Relaxed point defects in SiC (F-43m)

Each is one defect in a periodic cell, named by the atoms that it adds and removes. Nearby atoms may have rearranged, and its site needn't be the most stable one. Unless it was free, the lattice is the bulk crystal's, which may come from another functional.

One interstitial N atom (C36NSi36, charge +1), loosely relaxed in r2SCAN:
73
Lattice="0 -4.3563 8.7126 8.7126 0 4.3563 -4.3563 8.7126 0" pbc="T T T"
Si 0.015 -0.002 0.015
C 1.121 1.077 1.079
C -1.053 3.269 1.096
Si 0.06 2.179 2.149
Si 2.214 0.006 2.18
Si -2.142 4.352 2.19
Si 2.185 4.364 2.208
Si 0.024 6.547 2.184
C -1.003 1.08 3.201
C 1.131 -1.093 3.265
C 3.294 1.113 3.268
C 1.111 3.271 3.272
C -1.056 5.446 3.27
C 1.099 7.639 3.28
C 3.209 5.44 3.36
Si 0.044 -0.007 4.334
Si -1.946 2.224 4.271
Si 4.367 0.015 4.358
Si 2.201 2.19 4.358
Si 6.564 2.193 4.362
Si 0.053 4.389 4.36
Si 4.379 4.377 4.377
Si -2.147 6.527 4.355
Si 2.16 6.557 4.407
C 3.279 -1.085 5.443
C 1.088 1.097 5.422
C 5.462 1.104 5.439
C -1.008 3.3 5.446
C -3.227 5.425 5.448
C 3.295 3.28 5.451
C 5.475 5.441 5.465
C 1.105 5.463 5.476
C 3.282 7.628 5.462
Si 0.052 -2.213 6.542
Si 4.36 -2.179 6.537
Si 2.148 -0.004 6.488
Si 6.555 0.022 6.529
Si 0.052 2.193 6.547
Si 4.368 2.178 6.527
Si -2.154 4.334 6.525
Si 2.208 4.375 6.546
Si 4.385 6.54 6.546
C 3.189 1.112 7.54
C 1.112 -1.099 7.627
C 5.446 -1.056 7.633
C -3.259 3.236 7.621
C 1.113 3.294 7.626
C -1.079 5.439 7.622
C 3.296 5.456 7.637
C -0.976 1.099 7.698
C 5.481 3.218 7.664
Si 4.16 -0.063 8.562
Si 2.181 -2.208 8.701
Si 6.552 -2.158 8.728
Si -2.142 2.167 8.73
Si 2.17 2.198 8.706
Si 0.017 4.37 8.713
Si 4.384 4.354 8.732
Si 0.072 0.001 8.759
C 5.45 -3.238 9.801
C 3.237 -1.108 9.812
C 7.705 -1.123 9.807
C 1.137 1.101 9.83
C 4.828 1.1 9.794
N 6.16 1.095 9.825
C -1.062 3.276 9.802
C 3.231 3.312 9.802
Si 4.38 -2.15 10.884
Si 2.16 4.397 10.902
Si 6.775 -0.042 10.993
Si 4.162 2.261 11.034
C 7.643 -3.267 11.987
C 5.488 -1.031 11.954

One interstitial N atom (C36NSi36, charge -2, atomic moments summing to 0.7 μB), loosely relaxed in r2SCAN:
73
Lattice="0 -4.3563 8.7126 8.7126 0 4.3563 -4.3563 8.7126 0" pbc="T T T"
C 1.088 1.086 1.087
C -1.087 3.266 1.088
Si 2.17 -0.002 2.187
Si 0.002 2.18 2.177
Si -2.179 4.353 2.183
Si 2.182 4.36 2.185
Si -0.002 6.544 2.161
C -1.096 1.091 3.181
C 3.284 1.087 3.241
C -1.083 5.465 3.242
C 1.083 -1.087 3.275
C 1.095 3.272 3.274
C 3.251 5.45 3.289
C 1.089 7.622 3.266
Si 2.232 2.177 4.348
Si 6.528 2.184 4.35
Si 0.004 4.405 4.35
Si 4.375 4.362 4.347
Si 4.351 -0.001 4.352
Si 8.71 -0.007 4.369
Si -2.184 6.536 4.35
Si 2.181 6.537 4.369
Si -0.034 0.025 4.462
Si -2.144 2.151 4.464
C 3.286 -1.115 5.443
C 1.28 1.086 5.429
C 5.436 1.084 5.44
C 3.293 3.28 5.434
C -1.08 3.453 5.442
C -3.267 5.443 5.444
C 1.108 5.461 5.448
C 5.446 5.451 5.446
N -1.084 1.079 5.456
C 3.269 7.615 5.451
Si -0.022 2.151 6.42
Si -0.009 -2.223 6.536
Si 2.219 -0.002 6.525
Si 6.528 -0.003 6.532
Si 4.365 2.183 6.545
Si 2.183 4.342 6.521
Si -2.172 4.395 6.535
Si 0.009 6.528 6.541
Si 4.359 6.535 6.548
C 1.09 -1.096 7.613
C 5.441 -1.093 7.635
C 3.267 1.086 7.621
C -3.272 3.272 7.618
C 1.082 3.263 7.602
C 5.455 3.263 7.634
C 3.267 5.42 7.601
C -1.091 5.463 7.64
C -1.089 1.089 7.712
Si 2.173 -2.18 8.718
Si 6.533 -2.233 8.704
Si 0.006 -0.002 8.714
Si 4.316 0.003 8.721
Si -2.183 2.18 8.717
Si 2.171 2.186 8.694
Si -0.005 4.343 8.698
Si 4.362 4.351 8.707
C 5.422 -3.29 9.791
C 7.611 -1.285 9.802
C 3.247 -1.102 9.806
C 1.101 1.091 9.801
C 5.26 1.092 9.812
C -1.096 3.277 9.797
C 3.246 3.289 9.799
Si 6.562 0.025 10.786
Si 4.364 -2.178 10.878
Si 4.308 2.185 10.894
Si 2.168 4.365 10.887
C 7.618 -3.289 12.003
C 5.447 -1.089 11.964

One interstitial N atom (C36NSi36, atomic moments summing to 0.7 μB), loosely relaxed in r2SCAN:
73
Lattice="0 -4.3563 8.7126 8.7126 0 4.3563 -4.3563 8.7126 0" pbc="T T T"
Si -4.334 8.7 0.013
C 1.106 1.083 1.094
C -1.057 3.27 1.103
Si 2.194 0.003 2.186
Si 0.016 2.174 2.187
Si -2.158 4.397 2.151
Si 2.205 4.368 2.201
Si 0.023 6.549 2.183
C 1.099 -1.084 3.27
C -1.089 1.094 3.253
C 3.279 1.103 3.271
C 1.1 3.276 3.27
C -1.068 5.463 3.258
C 3.282 5.461 3.281
C 1.1 7.642 3.275
Si -2.179 2.237 4.302
Si -0.009 -0.002 4.364
Si 4.362 0.011 4.365
Si 6.563 2.149 4.408
Si 2.181 2.188 4.358
Si 0.01 4.372 4.356
Si 4.383 4.382 4.362
Si -2.163 6.536 4.354
Si 2.184 6.549 4.371
C 3.273 -1.083 5.447
C 1.076 1.09 5.429
C -1.076 3.281 5.434
C 3.272 3.289 5.43
C -3.223 5.416 5.439
C 1.095 5.463 5.447
C 5.464 5.477 5.431
C 5.448 1.084 5.466
C 3.273 7.631 5.455
Si 4.364 -2.17 6.543
Si 2.158 0.006 6.509
Si 6.538 0.009 6.548
Si 0.002 2.172 6.529
Si 4.363 2.211 6.522
Si -2.15 4.344 6.522
Si 2.184 4.373 6.53
Si 4.366 6.547 6.535
Si 0.078 -2.248 6.553
C 1.123 -1.103 7.638
C 3.213 1.119 7.567
C -3.25 3.252 7.604
C 1.087 3.285 7.613
C 5.459 3.345 7.551
C -1.079 5.445 7.626
C 3.266 5.466 7.617
C 5.445 -1.068 7.652
C -0.97 1.074 7.735
Si 4.249 0.013 8.639
Si 2.199 -2.193 8.724
Si 6.545 -2.175 8.736
Si -2.152 2.175 8.712
Si 2.169 2.205 8.702
Si 0.01 4.368 8.712
Si 4.37 4.379 8.69
Si 0.088 -0.009 8.781
C 5.142 1.355 9.543
C 5.439 -3.246 9.811
C 7.73 -1.2 9.831
C 3.275 -1.081 9.812
C 1.142 1.105 9.838
C -1.072 3.277 9.802
C 3.221 3.337 9.782
N 6.341 0.892 10.008
Si 4.373 -2.16 10.896
Si 4.258 2.268 10.889
Si 2.166 4.393 10.896
Si 6.812 -0.222 11.127
C 7.647 -3.281 12.001
C 5.476 -1.118 12.029

One interstitial N atom (C72NSi72, charge +2, atomic moments summing to 0.7 μB), loosely relaxed in r2SCAN:
145
Lattice="-8.7126 -6.5345 6.5345 -8.7126 -6.5345 -6.5345 8.7126 -6.5345 6.5345" pbc="T T T"
N -7.621 -6.124 -5.442
Si -6.413 -6.771 -4.237
C -5.481 -5.457 -3.303
C -7.632 -7.689 -3.225
Si -13.06 -10.877 -2.188
Si -4.344 -10.898 -2.167
Si -10.885 -8.71 -2.182
Si -8.702 -6.532 -2.172
Si -4.354 -6.548 -2.174
Si -6.524 -8.762 -2.137
C -14.176 -11.965 -1.07
C -9.808 -11.979 -1.081
C -5.436 -11.977 -1.081
C -11.978 -9.792 -1.089
C -7.628 -9.822 -1.071
C -3.255 -9.804 -1.085
C -9.795 -7.62 -1.097
C -5.447 -7.631 -1.088
C -3.285 -5.442 -1.1
Si -13.063 -13.067 0.011
Si -8.717 -13.06 0.011
Si -10.89 -10.885 0.001
Si -6.528 -10.897 0.01
Si -2.183 -10.889 0.012
Si -8.712 -8.714 0.002
Si -4.353 -8.713 0.004
Si -6.538 -6.538 0.002
Si -2.191 -6.522 -0.005
Si -4.375 -4.364 -0.004
Si -2.218 -2.228 -0.011
C -9.805 -14.158 1.091
C -11.983 -11.978 1.089
C -7.622 -11.979 1.089
C -3.261 -11.978 1.089
C 1.089 -11.379 1.086
C -9.804 -9.799 1.088
C -5.439 -9.799 1.09
C -1.135 -9.727 1.076
C -7.622 -7.627 1.089
C -3.287 -7.599 1.087
C 1.09 -7.606 1.089
C -5.459 -5.444 1.089
C -1.098 -5.444 1.087
C -3.287 -3.289 1.09
C 1.09 -3.283 1.09
C -1.131 -1.155 1.098
Si -8.713 -15.243 2.177
Si -10.891 -13.071 2.178
Si -6.529 -13.06 2.167
Si -2.182 -13.067 2.169
Si -13.062 -10.89 2.167
Si -8.716 -10.897 2.168
Si -4.354 -10.885 2.178
Si -10.891 -8.714 2.175
Si -6.532 -8.714 2.177
Si -2.221 -8.658 2.192
Si 2.19 -8.658 2.187
Si -8.706 -6.539 2.176
Si -4.374 -6.523 2.182
Si -0.005 -6.52 2.183
Si -2.188 -4.365 2.18
Si 2.185 -4.367 2.184
Si -0.009 -2.229 2.188
Si -0.137 -10.658 2.311
C -7.628 -14.136 3.25
C -1.069 -11.965 3.248
C -7.616 -9.821 3.25
C -9.795 -16.339 3.276
C -5.446 -16.327 3.266
C -11.979 -14.165 3.267
C -3.256 -14.155 3.262
C -9.808 -11.977 3.259
C -5.437 -11.98 3.258
C -11.99 -9.804 3.263
C -3.267 -9.792 3.268
C 1.105 -9.731 3.309
C -9.797 -7.631 3.267
C -5.45 -7.62 3.276
C -1.097 -7.606 3.276
C 3.279 -7.602 3.276
C -3.278 -5.445 3.273
C 1.089 -5.444 3.273
C -1.098 -3.285 3.275
C 3.278 -3.282 3.277
Si -6.521 -15.194 4.314
Si -8.716 -13.055 4.347
Si -4.345 -13.059 4.345
Si -10.9 -10.898 4.346
Si -6.528 -10.902 4.347
Si -8.72 -8.762 4.316
Si -10.885 -15.246 4.359
Si -2.185 -10.877 4.367
Si 2.167 -10.89 4.363
Si -4.36 -8.71 4.361
Si -0.011 -8.661 4.398
Si 4.353 -8.712 4.353
Si -6.543 -6.532 4.351
Si -2.188 -6.524 4.367
Si 2.184 -6.521 4.365
Si -0.004 -4.366 4.365
C -7.637 -16.265 5.401
C -9.811 -14.137 5.437
C -5.435 -14.141 5.436
C -7.622 -11.979 5.44
C -3.254 -11.981 5.44
C 1.09 -11.978 5.443
C -9.809 -9.816 5.436
C -5.435 -9.819 5.438
C -1.087 -9.792 5.447
C 3.262 -9.803 5.436
C -7.612 -7.688 5.405
C 5.447 -7.63 5.446
C -9.763 -18.526 5.484
C -3.276 -7.62 5.45
C 1.096 -7.601 5.462
Si -6.397 -17.193 6.4
Si -8.83 -6.77 6.418
Si -8.722 -15.192 6.525
Si -4.312 -15.194 6.521
Si -6.527 -13.056 6.53
Si -2.158 -13.058 6.531
Si -8.717 -10.901 6.529
Si -4.345 -10.9 6.532
Si 0.005 -10.884 6.537
Si -6.523 -8.763 6.525
Si -2.179 -8.71 6.54
Si 2.18 -8.709 6.536
Si 4.359 -6.536 6.535
C -5.398 -16.263 7.637
C -3.245 -14.134 7.627
C -5.435 -11.979 7.626
C -1.073 -11.979 7.624
C -3.246 -9.824 7.622
C 1.089 -9.795 7.624
C -5.401 -7.69 7.616
C 3.273 -7.623 7.621
Si -4.341 -13.057 8.718
Si -2.158 -10.899 8.716
Si 2.175 -10.884 8.71
Si -4.313 -8.763 8.724
Si 4.359 -8.709 8.707
C -3.247 -11.978 9.813
C 1.091 -11.978 9.805
Si -2.177 -13.083 10.887
Si 0.013 -10.89 10.884

One interstitial Ag atom (AgC36Si36, charge +3), loosely relaxed in r2SCAN:
73
Lattice="0 -4.3563 8.7126 8.7126 0 4.3563 -4.3563 8.7126 0" pbc="T T T"
C 1.074 1.082 1.085
C -1.105 3.251 1.089
Si 2.148 0.028 2.205
Si -0.006 2.164 2.167
Si 2.178 4.324 2.182
Si -2.178 4.359 2.167
Si 0.021 6.544 2.204
C -1.1 1.067 3.232
C 1.08 3.253 3.25
C -1.096 5.452 3.246
C 1.074 -1.081 3.261
C 3.25 1.08 3.278
C 3.239 5.436 3.267
C 1.097 7.636 3.273
Si -0.019 0.005 4.333
Si 2.18 2.184 4.336
Si 0.018 4.374 4.314
Si 4.345 4.367 4.345
Si -2.186 6.541 4.334
Si 4.348 -0.008 4.354
Si 8.677 0.014 4.373
Si 6.528 2.15 4.357
Si 2.165 6.539 4.357
C 3.258 -1.102 5.426
C 1.102 1.077 5.423
C 5.432 1.084 5.439
C -1.072 3.32 5.404
C 3.262 3.275 5.42
C 1.089 5.442 5.424
C -3.283 5.462 5.419
C 3.255 7.615 5.437
C 5.436 5.446 5.455
Si -0.015 -2.203 6.53
Si 2.168 -0.029 6.503
Si 6.512 -0.02 6.507
Si 0.219 2.237 6.535
Si 4.334 2.174 6.5
Si -2.184 4.442 6.517
Si 2.207 4.387 6.495
Si -0.01 6.515 6.495
Si 4.343 6.549 6.534
Ag -2.083 1.739 6.614
C 1.086 -1.113 7.601
C 5.426 -1.12 7.581
C 3.228 1.087 7.581
C -3.295 3.322 7.638
C 5.413 3.288 7.578
C -1.086 5.449 7.616
C 3.278 5.443 7.597
C 1.165 3.347 7.652
C -0.706 1.329 7.996
Si 6.509 2.182 8.543
Si 6.51 -2.238 8.632
Si 4.254 -0.088 8.605
Si 2.156 -2.211 8.698
Si 2.193 2.181 8.709
Si 0.003 4.381 8.708
Si 4.354 4.365 8.695
Si 0.072 -0.083 8.779
Si -2.164 2.244 8.924
C 5.272 1.045 9.633
C 7.621 -1.146 9.743
C 5.438 -3.252 9.795
C 3.23 -1.122 9.783
C 1.127 1.112 9.832
C 3.243 3.305 9.782
C -1.046 3.345 9.876
Si 6.242 -0.4 10.602
Si 4.282 -2.241 10.869
Si 4.201 2.191 10.875
Si 2.158 4.37 10.889
C 7.608 -3.267 11.972
C 5.39 -1.145 11.985

One interstitial Ag atom (AgC36Si36, charge +2, atomic moments summing to 0.6 μB), loosely relaxed in r2SCAN:
73
Lattice="0 -4.3563 8.7126 8.7126 0 4.3563 -4.3563 8.7126 0" pbc="T T T"
C 1.077 1.081 1.085
C -1.098 3.255 1.085
Si 2.157 0.025 2.204
Si -0.001 2.168 2.165
Si 2.188 4.334 2.191
Si -2.174 4.362 2.166
Si 0.026 6.544 2.201
C -1.1 1.068 3.228
C -1.093 5.452 3.248
C 1.074 -1.082 3.26
C 3.246 1.078 3.278
C 1.082 3.253 3.253
C 3.251 5.433 3.279
C 1.098 7.634 3.274
Si -0.019 0.006 4.333
Si 2.178 2.183 4.338
Si 0.015 4.374 4.316
Si -2.185 6.542 4.334
Si 4.347 -0.007 4.355
Si 8.68 0.015 4.37
Si 6.531 2.157 4.359
Si 4.352 4.366 4.35
Si 2.168 6.539 4.359
C 3.256 -1.102 5.427
C 1.092 1.077 5.421
C 5.432 1.084 5.438
C -1.07 3.315 5.399
C 3.26 3.273 5.422
C 1.089 5.44 5.425
C -3.284 5.459 5.418
C 3.257 7.616 5.437
C 5.442 5.445 5.456
Si -0.011 -2.196 6.531
Si 2.161 -0.023 6.502
Si 6.512 -0.018 6.507
Si 0.205 2.242 6.536
Si 4.331 2.173 6.501
Si -2.186 4.437 6.515
Si 2.206 4.384 6.503
Si -0.012 6.516 6.496
Si 4.346 6.548 6.531
Ag -2.096 1.726 6.605
C 1.081 -1.107 7.606
C 5.424 -1.12 7.58
C 3.22 1.085 7.575
C -3.297 3.318 7.642
C 1.159 3.339 7.644
C 5.412 3.287 7.576
C -1.088 5.448 7.615
C 3.277 5.442 7.592
C -0.72 1.323 7.982
Si 6.511 2.188 8.544
Si 6.511 -2.235 8.634
Si 4.25 -0.078 8.603
Si 2.155 -2.205 8.699
Si 2.188 2.18 8.712
Si 0.002 4.377 8.708
Si 4.351 4.366 8.693
Si 0.088 -0.053 8.794
Si -2.16 2.248 8.913
C 5.261 1.04 9.623
C 7.622 -1.156 9.735
C 5.436 -3.257 9.792
C 3.232 -1.122 9.784
C 3.242 3.303 9.781
C 1.145 1.1 9.851
C -1.051 3.339 9.872
Si 6.243 -0.402 10.603
Si 4.284 -2.24 10.871
Si 4.202 2.196 10.879
Si 2.159 4.372 10.89
C 7.61 -3.265 11.971
C 5.385 -1.156 11.986

One interstitial Ag atom (AgC72Si72, charge +1), relaxed in r2SCAN:
145
Lattice="-8.7126 -6.5345 6.5345 -8.7126 -6.5345 -6.5345 8.7126 -6.5345 6.5345" pbc="T T T"
C -9.823 -7.618 -5.422
Si -8.729 -8.704 -4.336
Si -6.536 -6.512 -4.334
C -9.801 -9.797 -3.259
C -7.621 -7.621 -3.265
C -5.442 -5.436 -3.258
Si -13.054 -10.868 -2.187
Si -10.891 -8.71 -2.179
Si -6.534 -8.712 -2.178
Si -8.708 -6.531 -2.179
Si -4.358 -6.533 -2.176
C -9.8 -11.974 -1.091
C -14.135 -11.94 -1.067
C -11.982 -9.792 -1.093
C -7.622 -9.803 -1.094
C -3.271 -9.8 -1.098
C -9.799 -7.625 -1.099
C -5.447 -7.621 -1.091
C -3.269 -5.449 -1.089
Si -13.064 -13.062 0.006
Si -10.904 -10.891 -0.012
Si -6.539 -10.911 -0.022
Si -2.19 -10.877 0.001
Si -8.728 -8.72 -0.022
Si -4.341 -8.705 -0.02
Si 0.004 -8.715 0.002
Si -6.531 -6.512 -0.021
Si -2.165 -6.534 -0.014
Si -0.007 -4.364 0.007
Si -4.355 -4.341 -0.015
Si -2.196 -2.17 0.018
Si -0.054 -13.012 0.056
C -5.424 -9.826 1.048
C -7.647 -7.599 1.048
C -9.8 -14.157 1.093
C -14.136 -14.135 1.128
C -11.982 -11.98 1.088
C -7.628 -12 1.066
C -3.27 -11.98 1.087
C 1.087 -11.958 1.112
C -9.82 -9.806 1.067
C -1.085 -9.802 1.086
C -3.246 -7.618 1.066
C 1.088 -7.633 1.099
C -5.442 -5.42 1.066
C -1.088 -5.446 1.09
C -3.271 -3.264 1.092
C 1.064 -3.292 1.13
Si -6.533 -8.71 1.995
Si -8.764 -10.943 2.125
Si -4.301 -6.477 2.121
Si -13.054 -15.255 2.199
Si -8.712 -15.244 2.177
Si -10.904 -13.081 2.178
Si -6.539 -13.088 2.156
Si -2.19 -13.065 2.191
Si -13.069 -10.889 2.181
Si -4.352 -10.898 2.169
Si 0 -10.877 2.192
Si -10.907 -8.719 2.16
Si -2.16 -8.706 2.158
Si 2.179 -8.715 2.187
Si 0 -6.538 2.179
Si 2.18 -4.38 2.199
Si -2.167 -4.341 2.175
C -5.424 -12.018 3.243
C -7.723 -9.901 3.167
C -3.227 -9.827 3.241
C -9.839 -7.598 3.244
C -5.342 -7.519 3.152
C -9.8 -16.327 3.271
C -11.982 -14.161 3.277
C -7.621 -14.16 3.264
C -3.27 -14.165 3.269
C -9.82 -12.001 3.262
C -1.085 -11.983 3.268
C -11.977 -9.803 3.266
C 1.088 -9.795 3.276
C -1.092 -7.622 3.266
C 3.268 -7.631 3.274
C 1.085 -5.456 3.275
C -3.247 -5.42 3.261
C 3.263 -3.271 3.268
Si -8.728 -13.09 4.349
Si -10.907 -10.909 4.35
Si -2.162 -6.514 4.348
Si -8.728 -17.404 4.364
Si -10.891 -15.247 4.358
Si -6.535 -15.246 4.357
Si -4.342 -13.088 4.363
Si -6.535 -11.071 4.358
Si -2.159 -10.909 4.363
Si 2.18 -10.881 4.357
Si -8.892 -8.711 4.358
Ag -6.525 -8.701 4.362
Si -4.172 -8.714 4.353
Si -0.002 -8.712 4.356
Si 4.358 -8.713 4.355
Si 2.177 -6.544 4.355
Si -6.536 -6.347 4.353
Si 0.002 -4.357 4.356
Si 4.352 -4.358 4.354
C -7.62 -16.335 5.448
C -9.798 -14.168 5.443
C -5.446 -14.16 5.448
C -3.247 -12.002 5.45
C 1.088 -11.968 5.439
C -1.092 -9.801 5.447
C 3.269 -9.793 5.439
C 1.085 -7.628 5.439
C 5.445 -7.622 5.446
C 3.267 -5.455 5.436
C -9.822 -18.491 5.45
C -7.647 -12.021 5.47
C -5.345 -9.913 5.55
C -9.84 -9.825 5.47
C -3.23 -7.6 5.467
C -7.735 -7.522 5.55
Si -4.358 -15.246 6.536
Si -2.166 -13.081 6.535
Si 0.001 -10.887 6.532
Si 2.177 -8.71 6.524
Si -0.004 -6.546 6.521
Si 4.354 -6.535 6.531
Si -6.537 -17.405 6.556
Si -6.531 -13.091 6.556
Si -4.303 -10.947 6.59
Si -2.162 -8.718 6.554
Si -6.537 -8.715 6.719
C -5.442 -16.329 7.633
C -3.269 -14.158 7.619
C -5.443 -12.004 7.646
C -1.088 -11.978 7.622
C -3.248 -9.806 7.646
C 1.086 -9.79 7.614
C 3.268 -7.629 7.613
Si -4.356 -13.084 8.726
Si -0.006 -13.06 8.704
Si -2.167 -10.892 8.726
Si 2.181 -10.866 8.689
Si 4.353 -8.712 8.71
C -3.272 -11.976 9.802
C 1.065 -11.936 9.775
C 3.265 -9.797 9.798
Si -2.196 -13.049 10.898

One interstitial Fe atom (C36FeSi36, charge +2), loosely relaxed in r2SCAN:
73
Lattice="0 -4.3563 8.7126 8.7126 0 4.3563 -4.3563 8.7126 0" pbc="T T T"
Si -0.003 0.006 0.004
C 1.091 1.084 1.091
C -1.091 3.265 1.085
Si -2.173 4.379 2.146
Si 2.2 -0.004 2.151
Si 0.016 2.191 2.174
Si 0.01 6.533 2.174
C 1.146 -1.149 3.212
C -1.089 1.084 3.282
C 3.254 1.075 3.27
C 1.094 3.268 3.256
C -1.08 5.43 3.258
C 3.268 5.444 3.263
C 1.088 7.623 3.265
Si 0.114 -0.116 4.241
Si 2.17 2.188 4.334
Si 0.021 4.353 4.336
Si 4.354 -0.01 4.356
Si 6.537 2.149 4.385
Si 4.326 4.357 4.369
Si -2.148 6.504 4.357
Si 2.173 6.538 4.351
C 3.262 -1.095 5.442
Fe -1.088 1.088 5.444
C 1.07 1.086 5.446
C -1.086 3.247 5.444
C 3.24 3.266 5.444
C -3.265 5.445 5.441
C 1.086 5.443 5.443
C 5.446 5.445 5.417
C 3.266 7.626 5.446
C 5.438 1.079 5.458
Si 2.18 -0.02 6.547
Si 6.516 -0.021 6.535
Si 4.326 2.173 6.51
Si 2.193 4.386 6.533
Si -0.006 6.528 6.53
Si 4.356 6.52 6.503
Si 0.014 -2.181 6.553
Si 0.116 2.291 6.647
Si -2.191 4.357 6.551
C 1.094 -1.096 7.627
C 5.437 -1.096 7.619
C -1.086 1.089 7.602
C 3.266 1.09 7.624
C -3.271 3.275 7.627
C 5.389 3.323 7.565
C -1.086 5.44 7.623
C 3.269 5.469 7.622
C 1.147 3.322 7.678
Si 6.419 2.29 8.597
Si 2.181 -2.182 8.714
Si 6.514 -2.171 8.7
Si 0.02 -0.014 8.712
Si 4.354 -0.019 8.698
Si -2.189 2.198 8.703
Si 2.208 2.176 8.74
Si 0.004 4.381 8.733
Si 4.333 4.386 8.717
C 5.45 -3.257 9.814
C 3.272 -1.091 9.803
C 7.624 -1.071 9.802
C 1.093 1.089 9.795
C 5.461 1.089 9.801
C -1.075 3.261 9.787
C 3.28 3.274 9.809
Si 4.332 -2.2 10.892
Si 2.183 0.003 10.884
Si 4.358 2.197 10.908
Si 2.179 4.359 10.899
Si 6.421 -0.114 11.004
C 7.621 -3.263 11.982
C 5.391 -1.146 12.037

One interstitial Fe atom (C36FeSi36, charge +4, atomic moments summing to 3.4 μB), relaxed in r2SCAN:
73
Lattice="0 -4.3563 8.7126 8.7126 0 4.3563 -4.3563 8.7126 0" pbc="T T T"
C 1.101 1.075 1.068
C -1.092 3.249 1.071
Si 0.012 2.158 2.15
Si 2.177 -0.007 2.179
Si -2.169 4.339 2.159
Si 0.019 6.519 2.178
C 1.088 -1.098 3.245
C -1.072 1.056 3.222
C 1.089 3.245 3.248
C -1.093 5.433 3.247
C 3.268 1.072 3.252
C 3.24 5.417 3.267
C 1.095 7.613 3.255
Si 0.008 -0.026 4.331
Si 4.355 -0.022 4.338
Si 2.197 2.161 4.326
Si 4.35 4.332 4.344
Si 0.035 4.37 4.304
Si -2.173 6.534 4.323
Si 2.163 6.523 4.35
Si 8.678 0.013 4.373
Si 6.532 2.14 4.356
C 3.272 -1.108 5.425
C 1.117 1.057 5.41
C 5.442 1.068 5.43
C -1.073 3.279 5.41
C 3.263 3.255 5.42
C 1.089 5.429 5.436
C 5.428 5.421 5.448
C -3.277 5.452 5.406
C 3.269 7.603 5.428
Si 0.002 -2.202 6.521
Si 2.194 -0.04 6.514
Si 6.523 -0.032 6.501
Fe -2.179 2.146 6.514
Si 0.178 2.158 6.519
Si 4.341 2.152 6.493
Si 2.197 4.349 6.509
Si -2.174 4.508 6.514
Si 0.011 6.525 6.507
Si 4.346 6.523 6.534
C 1.092 -1.107 7.601
C 5.453 -1.105 7.605
C -1.065 1.058 7.631
C 3.267 1.078 7.604
C -3.278 3.283 7.621
C 1.115 3.274 7.618
C 5.425 3.266 7.576
C 3.269 5.429 7.603
C -1.069 5.457 7.622
Si 6.526 2.155 8.514
Si 2.179 -2.192 8.705
Si 6.528 -2.219 8.679
Si 0.037 -0.058 8.73
Si 4.318 -0.062 8.654
Si 2.18 2.153 8.694
Si 0.009 4.346 8.702
Si 4.351 4.346 8.685
Si -2.17 2.165 8.873
C 5.443 -3.277 9.783
C 3.266 -1.102 9.791
C 7.636 -1.129 9.765
C 1.089 1.08 9.784
C 5.421 1.053 9.762
C -1.069 3.275 9.814
C 3.243 3.276 9.77
Si 4.34 -2.219 10.87
Si 6.528 -0.205 10.87
Si 2.168 -0.032 10.871
Si 4.179 2.161 10.87
Si 2.159 4.353 10.879
C 7.623 -3.28 11.959
C 5.427 -1.133 11.98

One interstitial Fe atom (C36FeSi36, atomic moments summing to 1.8 μB), loosely relaxed in r2SCAN:
73
Lattice="0 -4.3563 8.7126 8.7126 0 4.3563 -4.3563 8.7126 0" pbc="T T T"
C 1.093 1.094 1.092
C -1.084 3.255 1.1
Si 2.181 0.01 2.18
Si 0.009 2.175 2.182
Si -2.17 4.346 2.188
Si 0.023 6.535 2.184
C 1.089 -1.082 3.257
C -1.081 1.077 3.254
C 3.272 1.088 3.266
C 1.1 3.26 3.254
C 3.246 5.427 3.276
C -1.08 5.452 3.254
C 1.103 7.628 3.27
Si 2.185 2.179 4.347
Si 0.028 4.367 4.331
Si -2.171 6.548 4.334
Si -0.003 0.002 4.354
Si 4.362 0.002 4.353
Si 8.688 0.028 4.38
Si 6.532 2.182 4.365
Si 4.359 4.358 4.356
Si 2.184 6.541 4.36
C 3.273 -1.093 5.434
C 1.1 1.077 5.43
C 5.444 1.088 5.447
C -1.024 3.315 5.38
C 3.266 3.266 5.441
C 1.1 5.45 5.435
C -3.277 5.474 5.417
C 3.264 7.625 5.45
C 5.437 5.427 5.472
Si -0.001 -2.174 6.534
Si 2.179 -0.013 6.526
Si 6.529 -0.004 6.534
Si 0.062 2.172 6.529
Si 4.349 2.175 6.529
Si 2.184 4.362 6.527
Si -2.137 4.482 6.488
Si 0.015 6.538 6.517
Si 4.353 6.539 6.539
Fe -2.263 2.253 6.616
C 1.101 -1.108 7.622
C 5.445 -1.099 7.609
C 3.254 1.083 7.608
C 1.093 3.274 7.619
C 5.437 3.266 7.62
C 3.267 5.445 7.619
C -1.064 5.469 7.627
C -1.012 1.022 7.676
C -3.323 3.336 7.679
Si 2.183 -2.184 8.715
Si 6.531 -2.181 8.703
Si 0.026 -0.027 8.727
Si 4.34 -0.026 8.683
Si 2.169 2.171 8.7
Si 6.529 2.165 8.651
Si 0.003 4.358 8.707
Si 4.355 4.357 8.709
Si -2.129 2.134 8.833
C 5.387 1.017 9.725
C 5.444 -3.264 9.797
C 3.264 -1.101 9.796
C 7.627 -1.097 9.79
C 1.104 1.082 9.807
C -1.064 3.28 9.826
C 3.241 3.278 9.781
Si 4.242 2.132 10.841
Si 4.353 -2.181 10.886
Si 6.531 -0.056 10.886
Si 2.181 -0.018 10.885
Si 2.174 4.369 10.889
C 7.616 -3.255 11.979
C 5.437 -1.095 11.986
